Relaxed structures from a DFT study of one CO molecule in organosilicate glass (SiCOH) with one methyl group to three Si (modelled as Si30C10O55H30)

They can include metastable forms, forms that only their symmetry keeps from distorting, and reference structures, such as a clean host or a free molecule. Many lattices were held, and may come from another functional. Learned potentials proposed many of the starting structures, and made any amorphous part.

A cell of the film with one added CO (11 C, 30 H, 56 O and 30 Si atoms), relaxed in r2SCAN+rVV10:
127
Lattice="11.9281 0.253 0.5191 0.2599 12.0237 -0.0703 0.5195 -0.0606 11.5323" pbc="T T T"
O 7.928 9.701 0.284
Si 4.691 11.123 0.399
O 6.209 11.693 0.367
Si 11.964 2.402 0.52
C 0.616 9.747 0.541
O 0.996 1.04 0.661
H 11.873 10.769 0.663
H 12.072 9.024 0.907
O 3.454 0.202 1.092
O 5.123 7.219 1.211
O 8.613 7.381 1.187
O 4.333 3.008 1.346
Si 9.086 5.835 1.261
O 4.617 9.784 1.288
O 12.019 3.741 1.413
H 6.907 4.752 1.498
Si 12.006 5.35 1.639
Si 8.174 8.855 1.641
Si 2.066 0.626 1.798
H 8.206 3.724 2.118
C 7.842 4.757 2.066
O 10.512 5.8 2.057
Si 5.228 8.544 2.127
H 10.057 0.602 2.275
O 1.097 5.506 2.283
Si 0.959 10.006 2.328
O 6.786 8.798 2.483
O 9.306 9.559 2.531
O 1.726 11.432 2.592
O 2.395 1.883 2.759
Si 3.685 2.879 2.829
H 8.409 0.58 2.884
O 1.893 8.812 2.878
C 9.448 0.35 3.142
H 7.618 5.094 3.083
H 6.117 11.463 3.225
O 3.189 4.318 3.343
O 4.406 8.31 3.483
Si 9.937 10.629 3.582
Si 1.896 5.251 3.679
O 11.522 10.284 3.727
H 4.429 11.264 3.736
O 4.804 2.3 3.817
H 9.749 1 3.972
Si 2.867 8.214 4.029
C 5.438 11.513 4.084
O 2.469 6.658 4.236
H 0.467 3.481 4.595
H 7.609 1.647 4.71
H 5.75 10.742 4.798
Si 5.229 1.165 4.919
C 0.829 4.454 4.945
O 9.247 10.406 5.028
H 5.427 6.438 5.09
H 4.491 4.957 5.318
H 6.255 4.895 5.362
H 2.789 10.232 5.405
C 6.902 1.622 5.544
H 0.376 0.479 5.619
C 5.383 5.495 5.645
C 2.786 9.153 5.599
H 11.889 5.328 5.707
H 1.391 4.288 5.872
H 6.911 2.613 6.006
H 10.206 7.744 5.984
O 4.102 1.215 6.123
H 11.669 8.73 6.06
H 1.907 8.921 6.207
H 3.672 8.925 6.198
H 7.281 0.907 6.282
C 10.715 8.528 6.557
Si 9.649 10.026 6.55
C 0.449 0.582 6.709
H 0.874 1.563 6.932
H 1.402 11.84 7.004
O 8.238 9.718 7.294
O 10.301 11.31 7.292
Si 5.399 5.776 7.446
H 10.911 8.133 7.556
Si 3.953 1.294 7.715
O 9.769 1.92 7.731
O 6.851 6.393 7.881
O 4.226 6.81 7.92
Si 10.731 0.606 7.988
O 2.83 2.397 8.105
O 5.85 10.436 8.06
O 5.192 4.376 8.279
O 3.723 11.897 8.262
O 5.371 1.742 8.383
O 7.564 3.263 8.356
Si 7.306 9.944 8.564
O 3.53 9.269 8.669
Si 9.097 2.97 8.762
O 9.94 4.351 8.788
Si 6.046 3.132 8.877
Si 4.446 10.585 8.86
O 1.995 4.66 9.08
Si 3.533 7.704 9.076
O 9.048 6.774 9.301
Si 7.453 6.99 9.257
O 1.992 7.253 9.289
Si 2.318 3.124 9.443
O 7.105 8.558 9.367
C 11.955 9.729 9.422
O 11.625 6.247 9.525
O 10.791 0.44 9.629
O 7.936 11.012 9.61
Si 10.132 5.653 9.732
Si 1.169 5.919 9.677
O 0.971 2.414 9.997
O 11.107 9.283 10.036
O 9.086 2.329 10.252
O 4.734 10.745 10.432
O 5.998 3.169 10.501
O 6.715 6.271 10.515
O 4.361 7.54 10.46
O 3.389 2.984 10.652
Si 9.992 1.136 10.859
Si 8.103 11.096 11.221
O 9.911 5.245 11.277
O 1.043 5.782 11.281
Si 5.317 6.545 11.302
Si 4.708 3.553 11.405
O 4.543 5.152 11.502
H 2.057 9.704 11.478
O 9.306 12.107 11.56
O 10.995 1.728 11.975

A cell of the film with one added CO (11 C, 30 H, 56 O and 30 Si atoms), relaxed in r2SCAN+rVV10:
127
Lattice="11.9281 0.253 0.5191 0.2599 12.0237 -0.0703 0.5195 -0.0606 11.5323" pbc="T T T"
H 1.737 8.798 0.202
Si 4.725 11.186 0.254
O 6.257 11.716 0.256
C 0.771 9.148 0.582
O 3.487 0.354 0.76
O 1.13 1.432 0.873
O 11.394 3.656 0.961
H 12.024 8.54 1.142
O 5.226 7.408 1.196
O 4.565 9.952 1.278
Si 9.072 5.923 1.353
O 8.565 7.451 1.427
O 4.052 3.197 1.546
Si 11.87 5.125 1.455
Si 8.094 8.967 1.593
Si 2.208 0.605 1.722
H 6.905 4.847 1.725
O 1.072 4.689 2.05
O 10.562 5.875 2.041
H 8.243 3.736 2.053
Si 5.212 8.732 2.12
C 7.903 4.771 2.168
Si 0.966 9.908 2.242
O 9.254 9.872 2.22
O 1.869 11.251 2.175
H 9.824 0.952 2.287
O 6.752 9.043 2.51
H 8.218 0.786 3.006
O 2.681 1.48 2.99
Si 3.661 2.773 3.06
C 9.283 0.588 3.161
H 7.814 4.988 3.238
O 2.611 6.48 3.165
H 6.449 11.709 3.235
O 1.693 8.913 3.291
Si 1.784 5.114 3.446
O 4.324 8.47 3.432
O 11.479 10.572 3.421
Si 9.883 10.831 3.369
O 2.868 3.961 3.804
H 4.817 11.358 3.829
O 4.978 2.415 3.902
Si 2.842 7.929 3.859
H 9.613 1.154 4.038
C 5.82 11.676 4.131
H 7.756 2.229 4.842
C 0.536 5.244 4.789
O 9.262 10.335 4.779
H 6.231 10.91 4.798
Si 5.49 1.308 5.006
H 11.767 6.321 5.122
H 5.288 6.211 5.194
O 2.778 11.01 5.293
H 6.045 4.632 5.422
H 11.879 4.571 5.354
H 4.295 4.777 5.529
H 0.517 1.131 5.664
C 7.109 1.903 5.661
C 2.755 7.784 5.685
C 5.235 5.28 5.769
H 0.99 5.397 5.773
C 1.808 10.643 5.76
H 11.655 8.823 5.898
H 3.004 6.767 5.993
H 1.761 8.014 6.077
H 7.639 1.121 6.214
O 4.378 1.273 6.222
H 3.471 8.452 6.166
H 6.991 2.752 6.34
Si 9.704 10.205 6.328
H 10.287 7.84 6.469
C 10.827 8.782 6.613
C 0.386 1.178 6.75
O 10.38 11.61 6.786
H 0.435 2.232 7.043
O 8.294 9.979 7.099
H 1.222 0.668 7.229
Si 5.417 5.616 7.554
H 11.244 8.779 7.625
Si 10.694 0.755 7.804
Si 4.1 1.299 7.795
O 9.638 2.013 7.78
O 6.917 6.197 7.839
O 5.834 10.483 7.854
O 3.013 2.443 8.138
O 4.341 6.716 8.085
O 3.734 11.907 8.247
Si 7.302 10 8.336
O 5.216 4.278 8.474
O 5.466 1.656 8.619
O 3.564 9.231 8.552
Si 4.476 10.558 8.744
O 7.591 3.276 8.789
O 9.978 4.38 8.931
O 1.831 4.599 8.949
Si 9.158 2.988 8.968
O 7.082 8.55 8.997
Si 7.453 6.998 9.137
Si 3.567 7.7 9.099
Si 6.051 3.071 9.168
O 9.05 6.841 9.234
O 2.035 7.208 9.276
O 10.717 0.211 9.359
Si 2.334 3.136 9.415
O 7.89 10.985 9.477
Si 1.156 5.903 9.637
O 11.592 6.368 9.573
Si 10.111 5.754 9.777
O 1.094 2.207 9.897
O 4.858 10.643 10.303
O 9.411 2.249 10.392
O 6.703 6.424 10.46
O 4.331 7.661 10.53
Si 10.137 0.839 10.736
O 3.283 3.238 10.724
O 5.883 3.13 10.78
Si 8.078 10.997 11.079
O 1.085 5.666 11.236
O 9.804 5.444 11.325
Si 5.351 6.685 11.326
H 0.878 9.805 11.395
O 9.375 11.877 11.418
Si 4.584 3.686 11.578
O 4.613 5.293 11.614
O 8.266 9.489 11.641
O 11.313 1.095 11.807
Si 12.478 2.197 11.922

A cell of the film with one added CO (11 C, 30 H, 56 O and 30 Si atoms), relaxed in r2SCAN+rVV10:
127
Lattice="11.9281 0.253 0.5191 0.2599 12.0237 -0.0703 0.5195 -0.0606 11.5323" pbc="T T T"
O 4.101 5.34 0.18
Si 4.679 11.178 0.204
O 6.191 11.767 0.208
C 0.47 9.205 0.469
O 3.358 0.315 0.589
O 1.094 1.529 0.973
O 11.387 3.731 0.954
H 11.743 8.583 1.053
O 5.205 7.473 1.152
O 4.545 10.015 1.313
Si 9.068 5.994 1.373
O 8.577 7.527 1.45
O 4.084 3.1 1.518
Si 11.87 5.197 1.454
Si 8.068 9.029 1.631
Si 2.167 0.553 1.663
H 6.892 4.949 1.787
O 1.081 4.776 2.04
O 10.563 5.942 2.047
O 1.768 11.196 2.027
H 8.22 3.815 2.077
Si 5.182 8.765 2.119
Si 0.875 9.847 2.142
C 7.899 4.854 2.206
O 9.199 9.96 2.273
H 10.042 0.97 2.461
O 6.718 9.062 2.537
O 2.795 1.302 2.947
Si 3.685 2.661 3.026
O 1.692 8.755 3.009
H 8.386 0.897 3.064
C 9.42 0.62 3.287
H 7.838 5.067 3.278
O 2.716 6.37 3.316
O 4.293 8.475 3.426
H 6.787 11.756 3.429
Si 1.804 5.039 3.469
O 11.469 10.466 3.505
Si 9.892 10.836 3.452
O 2.813 3.803 3.744
H 5.082 11.403 3.674
Si 2.807 7.91 3.817
O 5 2.386 3.904
H 9.728 1.14 4.201
C 5.999 11.706 4.189
C 0.561 5.116 4.823
O 9.23 10.344 4.845
O 2.58 11.111 4.842
H 7.784 2.277 4.893
H 6.274 10.92 4.899
Si 5.537 1.336 5.05
H 5.209 6.275 5.172
H 11.812 4.51 5.265
H 5.983 4.693 5.311
H 11.881 6.277 5.289
H 4.239 4.83 5.508
C 2.587 7.969 5.644
C 3.408 10.792 5.552
H 0.492 0.798 5.669
C 7.117 2.009 5.718
C 5.19 5.326 5.719
H 1.028 5.073 5.813
H 11.662 8.839 5.85
H 2.272 6.996 6.029
H 1.853 8.706 5.973
H 3.537 8.219 6.12
O 4.389 1.272 6.24
H 7.641 1.278 6.344
H 6.971 2.908 6.322
H 10.336 7.805 6.413
Si 9.673 10.142 6.387
C 10.856 8.753 6.585
C 0.454 0.803 6.762
O 10.262 11.549 6.934
H 1.18 0.078 7.135
H 0.767 1.791 7.109
O 8.287 9.802 7.155
Si 5.405 5.627 7.506
H 11.295 8.711 7.588
Si 4.096 1.3 7.817
O 9.776 2.029 7.825
O 6.886 6.245 7.815
O 5.853 10.487 7.842
Si 10.703 0.675 7.89
O 4.292 6.693 8.029
O 2.994 2.438 8.15
O 3.748 11.909 8.289
O 5.249 4.275 8.414
Si 7.289 9.966 8.378
O 3.563 9.211 8.511
O 5.461 1.664 8.633
Si 4.483 10.531 8.715
O 7.619 3.224 8.75
Si 9.192 2.995 8.978
O 9.951 4.417 8.952
O 1.784 4.588 8.966
Si 6.073 3.081 9.142
Si 7.404 7.001 9.149
Si 3.54 7.679 9.056
O 6.998 8.552 9.094
O 9.005 6.868 9.241
O 1.999 7.212 9.213
Si 2.323 3.136 9.433
O 10.706 0.197 9.464
O 7.91 10.98 9.48
Si 1.124 5.92 9.622
O 11.557 6.396 9.57
Si 10.075 5.793 9.791
O 1.104 2.194 9.946
O 4.883 10.533 10.275
O 9.421 2.288 10.421
O 6.656 6.371 10.449
O 4.275 7.592 10.498
O 3.302 3.265 10.714
Si 10.117 0.876 10.81
O 5.908 3.179 10.752
Si 8.043 11.046 11.091
O 1.076 5.731 11.227
O 9.776 5.506 11.345
Si 5.319 6.671 11.327
H 1.899 8.842 11.471
O 9.314 11.947 11.477
Si 4.605 3.676 11.582
O 8.232 9.551 11.685
O 11.288 1.148 11.885
H 12.408 10.159 11.918
Si 12.462 2.248 11.972

A cell of the film (10 C, 30 H, 55 O and 30 Si atoms), relaxed in r2SCAN+rVV10:
125
Lattice="11.9281 0.253 0.5191 0.2599 12.0237 -0.0703 0.5195 -0.0606 11.5323" pbc="T T T"
Si 4.701 11.117 0.392
O 6.227 11.662 0.38
C 0.615 9.727 0.453
O 1.034 1.056 0.617
H 11.846 10.735 0.592
H 12.098 8.992 0.81
O 3.48 0.214 1.079
Si 9.079 5.809 1.244
O 5.132 7.224 1.195
O 8.572 7.344 1.16
O 4.291 3.027 1.341
O 4.601 9.781 1.282
O 12.017 3.743 1.393
H 6.917 4.696 1.491
Si 12.004 5.352 1.619
Si 8.186 8.832 1.616
Si 2.077 0.619 1.767
O 10.509 5.802 2.034
H 8.235 3.682 2.095
C 7.857 4.71 2.052
Si 5.236 8.548 2.113
Si 0.986 9.964 2.24
H 10.033 0.537 2.333
O 1.092 5.504 2.267
O 6.793 8.822 2.451
O 9.341 9.485 2.512
O 1.724 11.403 2.52
O 2.386 1.857 2.76
Si 3.661 2.875 2.829
O 1.958 8.784 2.758
H 8.401 0.46 2.985
H 7.637 5.039 3.073
C 9.451 0.25 3.211
H 6.141 11.47 3.229
O 3.153 4.301 3.365
O 4.434 8.301 3.48
Si 9.984 10.516 3.591
Si 1.875 5.261 3.674
O 11.576 10.193 3.678
H 4.453 11.271 3.731
O 4.797 2.303 3.801
H 9.756 0.889 4.048
Si 2.875 8.218 3.972
C 5.459 11.523 4.085
O 2.465 6.669 4.211
H 0.423 3.523 4.613
H 7.605 1.723 4.69
H 5.766 10.756 4.804
Si 5.237 1.181 4.91
C 0.785 4.502 4.944
O 9.337 10.205 5.039
H 5.41 6.446 5.079
H 6.239 4.903 5.349
H 4.475 4.966 5.322
H 2.783 10.271 5.297
C 6.905 1.664 5.529
C 2.738 9.198 5.515
H 0.388 0.499 5.627
C 5.37 5.505 5.638
H 11.844 5.387 5.676
H 1.332 4.357 5.883
H 6.892 2.646 6.008
O 4.114 1.226 6.118
H 11.659 8.624 6.136
H 1.821 9.001 6.076
H 3.583 8.959 6.167
H 7.309 0.947 6.252
H 10.283 7.632 6.636
Si 9.691 9.993 6.603
C 0.457 0.58 6.719
C 10.822 8.565 6.838
H 0.891 1.553 6.96
H 1.407 11.829 6.999
O 10.275 11.363 7.236
O 8.253 9.714 7.307
Si 5.401 5.792 7.438
Si 3.959 1.312 7.709
O 9.791 1.946 7.735
O 6.855 6.415 7.862
O 4.229 6.825 7.917
H 11.221 8.504 7.856
Si 10.73 0.615 7.984
O 5.859 10.451 8.047
O 2.832 2.414 8.087
O 5.204 4.393 8.275
O 3.731 11.914 8.26
O 5.373 1.76 8.382
O 7.572 3.266 8.378
O 3.53 9.288 8.649
Si 7.308 9.952 8.564
Si 9.113 2.988 8.767
O 9.941 4.378 8.766
Si 4.455 10.599 8.848
Si 6.049 3.147 8.883
O 1.975 4.679 9.049
Si 3.529 7.723 9.066
Si 7.441 7.003 9.249
O 9.037 6.792 9.309
O 1.987 7.275 9.273
Si 2.305 3.146 9.418
O 7.088 8.57 9.372
O 11.612 6.285 9.527
O 10.78 0.408 9.62
O 7.94 11.02 9.61
Si 10.127 5.671 9.723
Si 1.163 5.942 9.662
O 0.958 2.429 9.969
O 9.128 2.346 10.256
O 4.749 10.749 10.421
O 5.981 3.184 10.507
O 6.693 6.27 10.49
O 4.351 7.563 10.455
O 3.37 3.01 10.632
Si 10.007 1.127 10.854
Si 8.121 11.09 11.22
O 9.91 5.229 11.258
O 1.05 5.787 11.266
Si 5.304 6.557 11.289
Si 4.683 3.572 11.399
H 2.047 9.718 11.379
Si 0.566 2.09 11.51
O 4.52 5.172 11.495
O 9.303 12.122 11.563
O 8.504 9.634 11.792
O 11.019 1.698 11.975
